Relaxed crystal structures

Co3As (Fm-3m), relaxed in r2SCAN:
{"group": "Fm-3m", "cell": {"a": 5.686}, "sites": [["Co", "4a", 0, 0, 0], ["Co", "8c", 0.25, 0.25, 0.25], ["As", "4b", 0.5, 0.5, 0.5]]}

Co3Pt (P2/m), relaxed in r2SCAN:
{"group": "P2/m", "cell": {"a": 4.438, "b": 2.627, "c": 8.285, "beta": 88.65}, "sites": [["Pt", "2m", 0.1834, 0, 0.1293], ["Co", "2n", 0.6763, 0.5, 0.1441], ["Co", "2m", 0.8267, 0, 0.3819], ["Co", "2n", 0.3369, 0.5, 0.3855]]}

Co3Pt (Pmma), relaxed in r2SCAN:
{"group": "Pmma", "cell": {"a": 3.676, "b": 3.615, "c": 7.349}, "sites": [["Pt", "2e", 0.25, 0, 0.1366], ["Co", "2f", 0.25, 0.5, 0.8606], ["Co", "2e", 0.25, 0, 0.6155], ["Co", "2f", 0.25, 0.5, 0.3868]]}
